Relaxed structures from a DFT study of these cases:
- an O vacancy with added N near the interface of orthorhombic Hf0.5Zr0.5O2(100) on amorphous SiO2
- an O vacancy near the interface of orthorhombic Hf0.5Zr0.5O2(100) on amorphous SiO2

They can include metastable forms and reference structures, such as a clean host or a free molecule. Learned potentials proposed many of the starting structures, and made any amorphous part.

A periodic cell (Hf25NO173Si37Zr25, charge +2, net moment 1 μB), relaxed in r2SCAN:
261
Lattice="11.3069 0 0 0.0483 11.343 0 0 0 25.8547" pbc="T T T"
O 9.68 8.001 0.001
O 11.189 10.284 0.034
O 6.731 1.07 0.164
O 2.864 6.01 0.175
O 4.939 7.655 0.215
O 7.257 8.84 0.25
O 9.304 1.887 0.3
O 0.325 6.778 0.327
O 4.864 4.105 0.408
O 2.447 10.921 0.369
Zr 2.433 1.846 0.932
Zr 9.114 4.124 0.929
Hf 1.083 4.964 0.909
Hf 3.548 9.283 1.017
Zr 11.292 8.613 1.177
Zr 4.649 5.841 1.274
Zr 6.835 10.693 1.262
Hf 10.475 0.612 1.429
Hf 5.919 2.777 1.355
Hf 8.232 7.405 1.389
O 8.804 10.734 1.747
O 4.257 1.595 1.784
O 10.917 3.696 1.827
O 6.6 6.193 1.849
O 1.854 8.465 1.901
O 7.7 3.329 2.433
O 2.037 3.425 2.438
O 5.331 10.108 2.42
O 0.943 1.097 2.468
O 8.907 5.615 2.579
O 4.171 7.939 2.645
O 9.913 7.935 2.559
O 6.5 1.032 2.747
O 3.244 5.606 2.68
O 11.049 10.235 2.702
O 5.302 4.02 3.014
O 0.718 6.138 2.95
O 7.486 8.676 2.974
O 9.798 1.619 3.118
O 3.018 10.742 3.062
Zr 4.607 0.522 3.61
Zr 0.271 2.86 3.6
Zr 7.072 5.116 3.626
Zr 2.433 7.341 3.602
Zr 9.27 9.707 3.71
Hf 5.645 8.616 3.948
Hf 7.961 1.821 4.008
Hf 3.435 4.086 4.005
Hf 10.317 6.311 3.998
Hf 1.265 10.896 3.988
O 3.499 1.993 4.478
O 10.345 4.251 4.522
O 5.823 6.548 4.456
O 8.094 11.106 4.541
O 1.276 8.805 4.562
O 0.52 1.296 5.056
O 7.312 3.563 5.064
O 2.76 5.821 5.13
O 9.587 8.105 5.067
O 5.07 10.356 5.064
O 1.683 3.568 5.236
O 8.473 5.844 5.21
O 6.186 1.306 5.343
O 3.922 8.106 5.258
O 10.715 10.392 5.297
O 4.698 4.257 5.713
O 0.19 6.537 5.735
O 6.96 8.82 5.687
O 2.474 11.09 5.749
O 9.184 2.023 5.766
Zr 4.621 6.354 6.221
Zr 2.332 1.817 6.277
Zr 9.113 4.097 6.275
Zr 0.08 8.641 6.27
Zr 6.86 10.902 6.281
Hf 10.383 0.654 6.604
Hf 1.366 5.139 6.634
Hf 8.137 7.434 6.573
Hf 3.668 9.703 6.621
Hf 5.875 2.89 6.655
O 6.457 6.223 7.094
O 4.152 1.754 7.218
O 10.956 3.999 7.177
O 8.702 10.852 7.179
O 1.904 8.633 7.308
O 0.85 1.136 7.638
O 7.641 3.437 7.726
O 3.172 5.662 7.684
O 9.899 7.967 7.663
O 5.414 10.255 7.718
O 8.8 5.694 7.841
O 4.344 7.972 7.809
O 1.997 3.414 7.942
O 11.074 10.203 7.874
O 6.546 1.16 7.992
O 7.534 8.582 8.327
O 9.783 1.766 8.432
O 5.252 3.964 8.426
O 0.771 6.324 8.363
O 3.081 10.848 8.387
Zr 2.622 7.357 8.794
Zr 0.173 2.929 8.949
Zr 6.953 5.23 8.899
Zr 9.213 9.765 8.854
Zr 4.758 0.668 8.981
Hf 1.235 10.946 9.131
Hf 10.206 6.418 9.174
Hf 7.943 1.96 9.34
Hf 3.441 4.041 9.339
Hf 5.725 8.737 9.287
O 5.732 6.637 9.674
O 10.333 4.393 9.847
O 3.547 2.01 10.003
O 8.329 11.296 9.998
O 0.588 1.255 10.147
O 1.479 8.687 10.112
O 2.715 5.833 10.245
O 9.537 8.164 10.249
O 7.297 3.719 10.419
O 8.398 5.984 10.405
O 10.761 10.355 10.366
O 5.068 10.491 10.386
O 3.995 8.216 10.471
O 6.207 1.468 10.628
O 1.603 3.55 10.631
O 4.657 4.332 11.047
O 7.003 9.004 10.953
O 2.33 10.975 11.006
O 9.166 2.241 11.143
O 11.249 6.58 11.075
Zr 4.451 6.415 11.431
Zr 2.189 1.611 11.534
Zr 9.022 4.309 11.527
N 1.837 8.567 11.454
Zr 11.084 8.677 11.542
Hf 10.018 0.471 11.638
Zr 6.807 11.028 11.714
Hf 1.175 5.249 11.83
Hf 8.106 7.54 11.854
Hf 5.91 3.075 12.097
Hf 3.614 9.738 12.083
O 6.354 6.356 12.183
O 10.848 3.982 12.529
O 0.272 1.473 12.642
O 8.506 11.207 12.63
O 2.913 5.929 12.772
O 3.521 0.85 12.922
O 8.747 5.825 13.018
O 9.69 8.236 12.974
O 10.89 10.331 12.953
O 6.116 1.317 13.144
O 4.588 7.778 13.123
O 7.432 3.829 13.24
O 5.298 10.399 13.182
O 1.872 3.275 13.278
Si 0.253 2.866 13.447
O 4.479 3.388 13.527
Si 6.037 7.237 13.607
O 7.216 8.286 13.559
O 0.749 5.893 13.749
Si 4.858 0.532 13.819
O 2.577 9.707 13.791
Si 10.244 9.332 14.084
Si 7.78 5.167 14.181
Si 2.233 6.135 14.302
Si 3.144 3.502 14.391
O 6.424 6.01 14.634
O 0.277 8.666 14.683
O 10.998 2.701 14.896
Si 1.855 8.935 15.005
O 2.883 4.907 15.125
O 2.526 7.464 15.132
O 9.182 9.669 15.228
O 4.769 0.713 15.428
O 2.84 2.346 15.477
O 8.664 5 15.507
O 0.306 0.305 15.965
Si 10.999 1.769 16.225
Si 4.088 1.864 16.396
O 9.53 7.359 16.426
O 5.007 3.211 16.54
O 1.855 9.642 16.468
O 9.448 1.575 16.617
Si 9.398 5.777 16.744
Si 9.255 8.939 16.703
O 10.784 4.997 17.054
Si 0.624 10.494 17.098
O 0.496 2.607 17.345
O 7.452 3.114 17.301
O 10.576 9.616 17.38
O 7.859 9.149 17.522
Si 6.003 3.634 17.759
O 3.66 1.408 17.886
Si 8.63 2.19 17.871
Si 11.044 3.804 18.142
O 8.618 5.617 18.128
O 6.08 5.206 18.167
O 1.017 11.238 18.477
O 7.978 0.978 18.704
O 9.677 3.111 18.71
O 5.531 2.782 19.044
Si 7.328 5.831 19.044
Si 7.108 8.928 18.979
O 5.487 9.073 19.206
O 0.64 4.32 19.346
Si 4.245 1.858 19.356
O 7.331 7.394 19.392
O 1.243 6.901 19.684
Si 0.345 10.941 19.929
O 10.107 11.323 19.88
Si 8.472 0.101 19.969
O 7.818 9.99 19.972
O 4.727 0.542 20.133
O 0.499 9.363 20.123
O 3.274 2.658 20.394
O 7.467 5.032 20.432
Si 1.146 5.434 20.369
O 3.061 8.736 20.365
Si 1.532 8.231 20.572
Si 4.665 8.79 20.602
O 2.624 5.106 20.906
O 0.982 0.432 21.117
O 5.073 4.354 21.209
O 8.112 0.913 21.296
O 5.151 7.431 21.347
Si 3.557 3.913 21.419
Si 4.697 0.159 21.712
Si 6.576 4.6 21.707
O 0.176 5.512 21.67
O 5.024 9.923 21.707
O 1.116 7.916 22.112
O 7.212 3.245 22.29
O 3.273 0.459 22.361
Si 7.279 1.648 22.432
Si 1.693 0.655 22.537
O 5.802 1.006 22.53
O 6.489 5.764 22.836
Si 0.457 6.61 22.83
Si 5.451 7.01 22.883
O 3.359 3.684 23.02
O 1.381 2.128 23.142
O 4.08 6.669 23.663
O 10.402 6.788 23.68
O 6.163 8.214 23.735
O 1.242 10.923 23.663
O 8.113 1.388 23.802
O 1.596 6.177 23.884
Si 2.497 2.85 24.108
Si 2.813 6.927 24.66
O 3.306 1.739 24.954
O 2.636 8.459 25.168
Si 5.881 8.677 25.235
Si 1.143 11.109 25.247
Si 7.931 1.903 25.288
Si 10.184 6.454 25.26
O 1.864 3.584 25.472
O 10.677 4.797 25.506
O 7.435 3.407 25.647
O 5.207 10.102 25.632
O 0.597 1.232 25.787
O 8.638 5.909 25.814

A periodic cell (Hf25NO173Si37Zr25, charge +3), relaxed in r2SCAN:
261
Lattice="11.3069 0 0 0.0483 11.343 0 0 0 25.8547" pbc="T T T"
O 11.166 10.29 0.023
O 6.711 1.073 0.153
O 2.845 6.013 0.171
O 4.917 7.66 0.218
O 9.284 1.887 0.298
O 0.299 6.771 0.326
O 7.235 8.838 0.256
O 4.844 4.101 0.406
O 2.425 10.919 0.366
Zr 2.421 1.841 0.92
Zr 9.096 4.121 0.916
Hf 1.063 4.957 0.879
Hf 3.525 9.28 1.006
Zr 11.273 8.615 1.157
Zr 6.813 10.697 1.247
Hf 5.905 2.774 1.343
Zr 4.63 5.84 1.259
Hf 10.458 0.61 1.414
Hf 8.215 7.404 1.383
O 8.783 10.729 1.745
O 4.243 1.593 1.786
O 10.9 3.7 1.822
O 6.577 6.193 1.85
O 1.833 8.461 1.897
O 7.682 3.331 2.426
O 2.024 3.424 2.438
O 5.326 10.108 2.425
O 0.923 1.098 2.458
O 9.901 7.935 2.549
O 8.887 5.613 2.583
O 6.49 1.033 2.737
O 3.238 5.606 2.678
O 4.15 7.947 2.657
O 11.035 10.233 2.688
O 5.287 4.01 3.018
O 0.705 6.136 2.955
O 7.472 8.657 2.99
O 9.779 1.619 3.113
O 3.004 10.745 3.06
Zr 4.597 0.518 3.597
Zr 0.259 2.86 3.583
Zr 7.046 5.117 3.618
Zr 2.409 7.332 3.588
Zr 9.248 9.707 3.691
Hf 5.628 8.607 3.949
Hf 7.942 1.826 3.99
Hf 3.42 4.084 3.994
Hf 10.298 6.311 3.982
Hf 1.247 10.895 3.968
O 3.481 1.986 4.481
O 10.333 4.251 4.529
O 5.806 6.541 4.472
O 8.077 11.111 4.542
O 1.267 8.804 4.555
O 0.503 1.291 5.035
O 7.295 3.566 5.065
O 2.743 5.817 5.127
O 9.571 8.101 5.058
O 5.045 10.35 5.065
O 1.666 3.565 5.244
O 8.454 5.846 5.218
O 6.154 1.309 5.329
O 3.922 8.093 5.295
O 10.693 10.389 5.271
O 4.679 4.255 5.72
O 0.168 6.532 5.736
O 6.946 8.823 5.702
O 9.159 2.035 5.763
O 2.449 11.083 5.759
Zr 4.594 6.337 6.235
Zr 0.07 8.632 6.245
Zr 2.328 1.811 6.257
Zr 9.107 4.104 6.26
Zr 6.827 10.904 6.264
Hf 10.351 0.651 6.552
Hf 5.867 2.889 6.643
Hf 1.353 5.14 6.626
Hf 8.122 7.436 6.561
Hf 3.639 9.685 6.625
O 6.44 6.24 7.118
O 4.134 1.781 7.244
O 10.932 4.011 7.212
O 8.669 10.859 7.172
O 1.885 8.624 7.293
O 0.798 1.162 7.597
O 7.636 3.439 7.73
O 3.142 5.656 7.684
O 9.87 7.983 7.661
O 5.391 10.238 7.724
O 11.034 10.218 7.824
O 8.803 5.699 7.853
O 4.288 7.972 7.895
O 6.526 1.161 7.974
O 1.964 3.402 7.957
O 5.26 3.981 8.425
O 0.757 6.355 8.359
O 7.503 8.579 8.366
O 3.055 10.884 8.388
O 9.774 1.759 8.451
Zr 9.176 9.782 8.835
Zr 6.964 5.228 8.888
Zr 2.564 7.355 8.852
Zr 4.752 0.631 8.973
Zr 0.149 2.923 8.956
Hf 1.177 10.972 9.009
Hf 10.201 6.451 9.166
Hf 7.92 1.952 9.321
Hf 3.438 3.995 9.295
Hf 5.709 8.703 9.308
O 5.736 6.615 9.715
O 10.432 4.466 9.917
O 1.524 8.96 9.948
O 3.51 1.936 10.009
O 8.246 11.28 9.975
O 0.669 1.231 10.149
O 2.748 5.76 10.225
O 9.567 8.19 10.255
O 10.707 10.415 10.332
O 7.308 3.72 10.424
O 8.435 5.992 10.419
O 5.051 10.431 10.394
O 6.185 1.469 10.623
O 3.918 8.1 10.611
O 1.623 3.529 10.663
O 4.65 4.248 11.042
O 0.172 6.744 11.025
O 6.966 8.969 11.017
O 9.194 2.245 11.105
O 2.334 10.785 11.115
N 1.828 9.484 11.287
Zr 4.493 6.279 11.44
Zr 9.032 4.301 11.531
Zr 11.155 8.744 11.487
Zr 2.195 1.676 11.567
Hf 10.031 0.49 11.657
Zr 6.81 11.038 11.689
Hf 1.176 5.251 11.814
Hf 8.149 7.541 11.865
Hf 5.952 3.065 12.117
O 6.386 6.294 12.214
Hf 3.82 9.429 12.258
O 10.861 3.987 12.533
O 0.286 1.498 12.642
O 8.507 11.207 12.61
O 2.879 6.007 12.757
O 3.53 0.975 12.941
O 9.759 8.258 12.919
O 8.794 5.82 13.023
O 10.917 10.363 12.956
O 6.136 1.321 13.145
O 7.518 3.792 13.242
O 4.66 7.723 13.203
O 5.31 10.435 13.214
O 1.905 3.279 13.263
Si 0.275 2.888 13.463
O 4.538 3.453 13.546
O 7.271 8.226 13.596
O 0.736 5.858 13.749
Si 6.122 7.15 13.653
Si 4.85 0.58 13.825
O 2.652 9.622 13.836
Si 10.276 9.337 14.067
Si 7.872 5.119 14.203
Si 2.208 6.124 14.315
Si 3.184 3.502 14.391
O 6.501 5.934 14.672
O 0.308 8.662 14.656
O 11.036 2.717 14.911
O 2.897 4.907 15.106
Si 1.865 8.905 15.054
O 2.506 7.425 15.183
O 9.202 9.646 15.203
O 4.782 0.732 15.433
O 2.86 2.352 15.47
O 8.768 4.961 15.513
O 0.322 0.306 15.959
Si 11.02 1.771 16.235
Si 4.097 1.876 16.412
O 9.555 7.35 16.421
O 1.854 9.637 16.493
O 9.464 1.585 16.603
O 5.011 3.224 16.55
Si 9.26 8.929 16.692
Si 9.449 5.771 16.768
O 10.839 5.012 17.099
Si 0.619 10.502 17.106
O 7.461 3.113 17.294
O 0.52 2.601 17.355
O 10.573 9.62 17.367
O 7.86 9.135 17.501
Si 6.017 3.634 17.77
O 3.659 1.415 17.892
Si 8.643 2.192 17.862
O 8.633 5.606 18.127
Si 11.073 3.793 18.166
O 6.097 5.204 18.179
O 1.005 11.253 18.477
O 7.997 0.973 18.685
O 9.692 3.108 18.704
O 5.546 2.771 19.047
Si 7.112 8.921 18.966
Si 7.348 5.829 19.052
O 5.49 9.052 19.193
Si 4.252 1.858 19.365
O 0.667 4.282 19.379
O 7.356 7.393 19.389
O 1.242 6.883 19.684
Si 0.345 10.934 19.932
O 10.106 11.308 19.896
Si 8.472 0.099 19.96
O 7.813 9.992 19.953
O 4.723 0.535 20.132
O 0.512 9.354 20.1
O 3.285 2.663 20.401
O 7.485 5.035 20.444
Si 1.154 5.422 20.384
O 3.066 8.717 20.36
Si 1.535 8.219 20.563
Si 4.67 8.775 20.593
O 2.63 5.113 20.933
O 0.992 0.425 21.112
O 5.084 4.36 21.201
O 8.101 0.92 21.277
O 5.157 7.418 21.342
Si 3.57 3.917 21.425
Si 4.7 0.145 21.709
Si 6.583 4.601 21.712
O 0.168 5.506 21.673
O 5.031 9.91 21.695
O 1.108 7.914 22.105
O 7.208 3.243 22.299
O 3.278 0.437 22.368
Si 7.275 1.645 22.423
Si 1.699 0.647 22.531
O 5.8 0.997 22.529
O 6.484 5.76 22.848
Si 0.442 6.612 22.824
Si 5.445 7.005 22.881
O 3.382 3.68 23.028
O 1.395 2.124 23.133
O 4.069 6.673 23.662
O 10.386 6.793 23.672
O 6.152 8.21 23.737
O 1.232 10.922 23.656
O 8.11 1.378 23.795
O 1.576 6.178 23.886
Si 2.506 2.845 24.099
Si 2.797 6.928 24.651
O 3.306 1.735 24.958
Si 10.162 6.453 25.248
O 2.614 8.459 25.166
Si 5.864 8.677 25.232
Si 1.125 11.111 25.236
Si 7.916 1.902 25.274
O 1.858 3.579 25.461
O 10.656 4.791 25.49
O 7.419 3.406 25.639
O 5.189 10.102 25.631
O 0.581 1.234 25.779
O 8.62 5.907 25.814
O 9.658 8.001 25.847

A periodic cell (Hf25NO173Si37Zr25, charge +4, net moment 1 μB), relaxed in r2SCAN:
261
Lattice="11.3069 0 0 0.0483 11.343 0 0 0 25.8547" pbc="T T T"
O 11.182 10.284 0.036
O 2.804 6.012 0.06
O 6.739 1.096 0.165
O 4.702 7.812 0.224
O 9.304 1.907 0.313
O 0.309 6.762 0.294
O 7.153 8.822 0.277
O 2.444 10.872 0.336
O 4.848 4.168 0.429
Zr 2.442 1.855 0.935
Zr 9.1 4.135 0.927
Hf 1.047 4.948 0.902
Zr 4.61 5.947 1.208
Zr 11.318 8.599 1.157
Hf 5.909 2.818 1.343
Hf 3.651 9.538 1.328
Zr 6.868 10.735 1.255
Hf 10.489 0.617 1.417
Hf 8.223 7.427 1.375
O 8.821 10.733 1.73
O 4.271 1.592 1.799
O 10.906 3.712 1.844
O 6.551 6.241 1.829
O 1.949 8.454 1.765
O 7.701 3.348 2.431
O 2.032 3.438 2.447
O 0.964 1.099 2.475
O 9.925 7.951 2.545
O 5.378 10.149 2.473
O 3.244 5.625 2.609
O 8.88 5.644 2.58
O 6.528 1.056 2.746
O 4.201 7.975 2.734
O 11.076 10.237 2.692
O 0.718 6.183 2.924
O 5.315 3.994 3.045
O 7.512 8.683 3
O 3.054 10.733 3.036
O 9.814 1.619 3.12
Zr 0.275 2.871 3.606
Zr 7.063 5.127 3.615
Zr 2.432 7.343 3.596
Zr 4.685 0.588 3.662
Zr 9.291 9.718 3.704
Hf 7.987 1.847 4.006
Hf 3.445 4.105 3.97
Hf 10.31 6.334 3.986
Hf 5.697 8.622 4.003
Hf 1.265 10.921 3.993
O 3.503 2.008 4.473
O 10.362 4.276 4.523
O 5.854 6.562 4.477
O 1.294 8.822 4.517
O 8.108 11.122 4.546
O 0.531 1.311 5.061
O 7.33 3.586 5.067
O 2.779 5.831 5.08
O 9.605 8.125 5.07
O 5.09 10.377 5.079
O 1.698 3.578 5.235
O 8.489 5.865 5.22
O 6.178 1.33 5.325
O 3.951 8.113 5.296
O 10.751 10.409 5.289
O 4.704 4.269 5.707
O 0.213 6.56 5.713
O 6.983 8.84 5.727
O 2.497 11.103 5.735
O 9.195 2.041 5.77
Zr 4.647 6.355 6.216
Zr 2.351 1.835 6.279
Zr 9.12 4.12 6.278
Zr 0.105 8.651 6.262
Zr 6.88 10.93 6.291
Hf 10.399 0.673 6.603
Hf 1.362 5.142 6.607
Hf 8.163 7.444 6.588
Hf 3.685 9.711 6.627
Hf 5.885 2.919 6.656
O 6.477 6.243 7.111
O 4.166 1.776 7.229
O 10.964 4.017 7.183
O 8.725 10.865 7.185
O 1.931 8.619 7.273
O 0.865 1.16 7.635
O 3.174 5.662 7.636
O 7.65 3.464 7.732
O 9.924 7.988 7.68
O 5.434 10.268 7.729
O 4.368 7.98 7.828
O 8.82 5.714 7.862
O 11.1 10.222 7.874
O 6.57 1.173 7.975
O 2.006 3.429 7.951
O 9.804 1.787 8.435
O 5.263 3.991 8.427
O 0.776 6.329 8.351
O 7.554 8.597 8.361
O 3.093 10.858 8.392
Zr 2.653 7.309 8.741
Zr 6.96 5.256 8.913
Zr 9.235 9.782 8.853
Zr 4.784 0.671 8.982
Zr 0.189 2.955 8.957
Hf 1.247 10.993 9.116
Hf 10.223 6.434 9.193
Hf 7.96 1.978 9.333
Hf 5.741 8.756 9.301
Hf 3.456 4.019 9.355
O 5.723 6.671 9.695
O 10.39 4.438 9.891
O 3.57 1.998 10.034
O 1.455 8.711 9.978
O 8.354 11.304 10.004
O 0.609 1.278 10.15
O 2.735 5.821 10.221
O 9.554 8.195 10.3
O 7.314 3.733 10.413
O 8.418 6.001 10.422
O 10.795 10.358 10.38
O 5.088 10.505 10.397
O 3.946 8.24 10.515
O 6.231 1.477 10.61
O 1.635 3.54 10.651
O 7.002 9.011 10.978
O 2.314 10.95 11.027
O 9.174 2.248 11.139
O 4.678 4.346 11.052
O 11.329 6.654 11.089
N 1.89 8.518 11.181
Zr 4.447 6.418 11.447
Hf 10.024 0.483 11.641
Zr 2.197 1.595 11.554
Zr 9.017 4.314 11.551
Zr 11.057 8.703 11.579
Zr 6.836 11.037 11.704
Hf 1.167 5.228 11.835
Hf 8.088 7.541 11.884
Hf 5.919 3.07 12.079
O 6.341 6.366 12.197
Hf 3.657 9.815 12.205
O 10.848 3.963 12.533
O 0.28 1.453 12.633
O 8.529 11.197 12.635
O 2.898 5.931 12.763
O 3.543 0.699 12.927
O 8.738 5.823 13.036
O 9.684 8.248 12.982
O 10.903 10.316 12.975
O 6.138 1.305 13.121
O 4.581 7.797 13.139
O 7.421 3.83 13.229
O 5.355 10.38 13.23
O 1.864 3.227 13.295
Si 0.241 2.84 13.458
O 4.444 3.283 13.481
Si 6.024 7.237 13.635
O 7.218 8.27 13.592
O 0.753 5.83 13.764
O 2.506 9.608 13.77
Si 4.91 0.531 13.85
Si 10.237 9.332 14.119
Si 7.761 5.159 14.197
Si 2.236 6.088 14.314
Si 3.145 3.445 14.398
O 6.393 5.99 14.637
O 0.252 8.607 14.686
O 10.946 2.632 14.88
Si 1.821 8.867 15.039
O 2.925 4.866 15.106
O 2.514 7.41 15.156
O 9.176 9.677 15.251
O 4.815 0.718 15.447
O 2.853 2.296 15.486
O 8.632 4.98 15.52
O 0.284 0.248 15.984
Si 10.967 1.712 16.224
Si 4.107 1.857 16.424
O 9.493 7.345 16.402
O 5.007 3.216 16.541
O 1.842 9.599 16.476
O 9.422 1.528 16.627
Si 9.387 5.765 16.746
Si 9.236 8.92 16.722
O 10.776 4.976 17.007
Si 0.611 10.447 17.127
O 0.49 2.571 17.304
O 7.452 3.108 17.302
O 10.572 9.559 17.402
O 7.844 9.153 17.529
Si 6.01 3.649 17.759
O 3.681 1.402 17.909
Si 8.623 2.179 17.878
Si 11.052 3.782 18.093
O 6.097 5.224 18.144
O 8.641 5.618 18.148
O 1.021 11.161 18.511
O 7.966 0.984 18.726
O 9.692 3.103 18.689
Si 7.334 5.839 19.043
Si 7.096 8.935 18.988
O 5.53 2.82 19.056
O 5.474 9.089 19.202
O 0.698 4.309 19.251
Si 4.262 1.876 19.377
O 7.323 7.4 19.394
O 1.26 6.906 19.662
O 10.098 11.303 19.884
Si 8.463 0.099 19.984
O 7.802 9.992 19.988
Si 0.332 10.913 19.967
O 4.761 0.573 20.161
Si 1.11 5.424 20.307
O 0.481 9.346 20.258
O 3.281 2.673 20.407
O 7.453 5.032 20.429
O 3.053 8.74 20.389
Si 1.541 8.201 20.604
Si 4.66 8.809 20.597
O 2.531 5.085 20.978
O 0.972 0.454 21.121
O 5.034 4.438 21.215
O 8.111 0.92 21.308
O 5.163 7.45 21.332
Si 3.538 3.928 21.434
O 11.324 5.507 21.515
Si 4.705 0.168 21.731
Si 6.554 4.62 21.7
O 5.011 9.93 21.715
O 1.178 7.779 22.148
O 7.151 3.25 22.289
O 3.274 0.471 22.372
Si 7.271 1.657 22.435
Si 1.693 0.66 22.532
O 5.811 0.983 22.579
O 6.505 5.793 22.836
Si 0.379 6.481 22.75
Si 5.44 7.011 22.856
O 3.394 3.658 23.041
O 1.382 2.122 23.168
O 4.038 6.576 23.561
O 1.508 5.83 23.729
O 10.381 6.748 23.659
O 1.245 10.914 23.657
O 8.131 1.427 23.8
O 6.027 8.227 23.784
Si 2.51 2.838 24.114
Si 2.696 6.665 24.431
O 2.266 8.233 24.831
O 3.32 1.737 24.979
Si 10.161 6.453 25.243
Si 1.134 11.103 25.236
Si 7.939 1.93 25.282
Si 5.756 8.741 25.268
O 1.874 3.568 25.496
O 10.652 4.783 25.506
O 7.425 3.428 25.653
O 5.172 10.199 25.71
O 0.609 1.226 25.795
O 8.623 5.921 25.816
O 9.674 8.013 25.844
